Relaxed structures: P63mc GaN(11-20) on Cmc21 Ge2ON2(110)

1 cell of GaN(11-20) on 1 of Ge2ON2(110), with [0001] along [001]; the film is strained by −0.8% and −1.4% in the plane and +0.8% along its normal. The learned potential PET-MAD placed the film on the substrate, for up to three pairs of terminations. DFT then relaxed up to 6 Å on each side of the interface, with the rest of the substrate held and the rest of the film rigid, and the same atoms of each slab alone.

The interface (24 Ga, 16 Ge, 40 N and 8 O atoms), relaxed in r2SCAN+rVV10:
88
Lattice="5.1091 0 0 0 5.4668 0 0 0 50.4" pbc="T T F"
N 0.735 2.428 6.691
Ge 2.362 2.766 7.118
O 3.079 4.341 7.128
N 3.353 1.556 7.965
Ge 0.048 1.735 8.196
Ge 2.573 5.447 8.442
N 0.78 0.107 8.699
O 0.376 2.779 9.613
Ge 0.019 4.463 9.949
N 3.333 4.806 9.969
N 0.777 4.809 11.579
Ge 2.571 5.132 11.605
O 3.016 1.32 12.01
N 3.332 4.025 12.849
Ge 0.016 4.192 13.126
Ge 2.571 2.423 13.309
N 0.777 2.591 13.586
O 0.462 5.295 14.424
Ge 0.016 1.484 14.83
N 3.332 1.806 14.856
N 0.777 1.789 16.468
Ge 2.571 2.111 16.494
O 3.016 3.766 16.899
N 3.332 1.004 17.738
Ge 0.016 1.171 18.015
Ge 2.571 4.87 18.198
N 0.777 5.037 18.474
O 0.462 2.275 19.313
Ge 0.016 3.93 19.719
N 3.327 4.214 19.721
Ge 2.576 4.572 21.348
N 0.768 4.278 21.368
O 2.977 0.791 21.602
N 3.325 3.454 22.584
Ge 0.007 3.57 22.864
Ge 2.576 1.811 22.986
N 0.753 1.935 23.192
O 0.388 4.599 24.358
Ge 5.066 0.924 24.515
N 3.276 1.07 24.466
N 0.61 1.684 26.072
Ga 2.573 1.796 26.115
Ga 4.998 3.546 26.158
N 3.157 3.565 26.155
N 3.149 0.838 27.701
Ga 5.073 0.813 27.725
N 0.612 4.467 27.668
Ga 2.552 4.471 27.666
N 0.6 1.747 29.28
Ga 2.541 1.762 29.291
N 3.149 3.591 29.313
Ga 5.078 3.578 29.294
N 3.152 0.859 30.892
Ga 5.087 0.853 30.894
N 0.598 4.489 30.881
Ga 2.534 4.495 30.894
N 0.598 1.758 32.488
Ga 2.535 1.762 32.489
N 3.151 3.595 32.489
Ga 5.089 3.591 32.488
N 3.151 0.862 34.093
Ga 5.089 0.857 34.091
N 0.598 4.491 34.091
Ga 2.535 4.495 34.093
N 0.598 1.758 35.695
Ga 2.535 1.762 35.696
N 3.151 3.595 35.696
Ga 5.089 3.591 35.695
N 3.151 0.862 37.3
Ga 5.089 0.857 37.299
N 0.598 4.491 37.299
Ga 2.535 4.495 37.3
N 0.598 1.758 38.902
Ga 2.535 1.762 38.903
N 3.151 3.595 38.903
Ga 5.089 3.591 38.902
Ga 5.083 0.849 40.481
N 3.144 0.87 40.509
N 0.59 4.481 40.509
Ga 2.529 4.502 40.483
N 0.602 1.754 42.104
Ga 2.535 1.779 42.145
N 3.155 3.597 42.104
Ga 5.088 3.571 42.145
Ga 4.967 0.67 43.49
Ga 2.412 4.679 43.492
N 3.164 0.889 43.723
N 0.609 4.46 43.722

The strained slab of P63mc GaN(11-20) alone (24 Ga and 24 N atoms), relaxed in r2SCAN+rVV10:
48
Lattice="5.1091 0 0 0 5.4668 0 0 0 30.72" pbc="T T F"
N 0.606 1.74 6.536
N 3.16 3.622 6.537
Ga 2.412 1.942 6.752
Ga 4.966 3.419 6.752
Ga 5.089 0.846 8.109
Ga 2.534 4.515 8.109
N 3.156 0.865 8.151
N 0.602 4.497 8.151
N 0.592 1.754 9.75
Ga 2.528 1.774 9.77
N 3.146 3.609 9.751
Ga 5.083 3.589 9.77
Ga 5.087 0.862 11.35
N 3.151 0.866 11.356
N 0.596 4.498 11.355
Ga 2.532 4.501 11.35
N 0.595 1.763 12.951
Ga 2.532 1.768 12.952
N 3.149 3.601 12.953
Ga 5.086 3.596 12.951
N 3.149 0.867 14.556
Ga 5.086 0.863 14.555
N 0.595 4.497 14.555
Ga 2.532 4.501 14.556
N 0.595 1.763 16.159
Ga 2.532 1.768 16.16
N 3.149 3.601 16.16
Ga 5.086 3.596 16.159
N 3.149 0.867 17.763
Ga 5.086 0.863 17.762
N 0.595 4.497 17.762
Ga 2.532 4.501 17.763
N 0.595 1.763 19.366
Ga 2.532 1.768 19.367
N 3.149 3.601 19.367
Ga 5.086 3.596 19.366
Ga 5.08 0.855 20.945
Ga 2.526 4.508 20.946
N 3.142 0.876 20.973
N 0.588 4.486 20.972
N 0.599 1.759 22.567
Ga 2.532 1.785 22.608
N 3.152 3.602 22.568
Ga 5.085 3.577 22.608
Ga 4.964 0.675 23.953
Ga 2.409 4.685 23.955
N 3.162 0.895 24.186
N 0.606 4.466 24.185
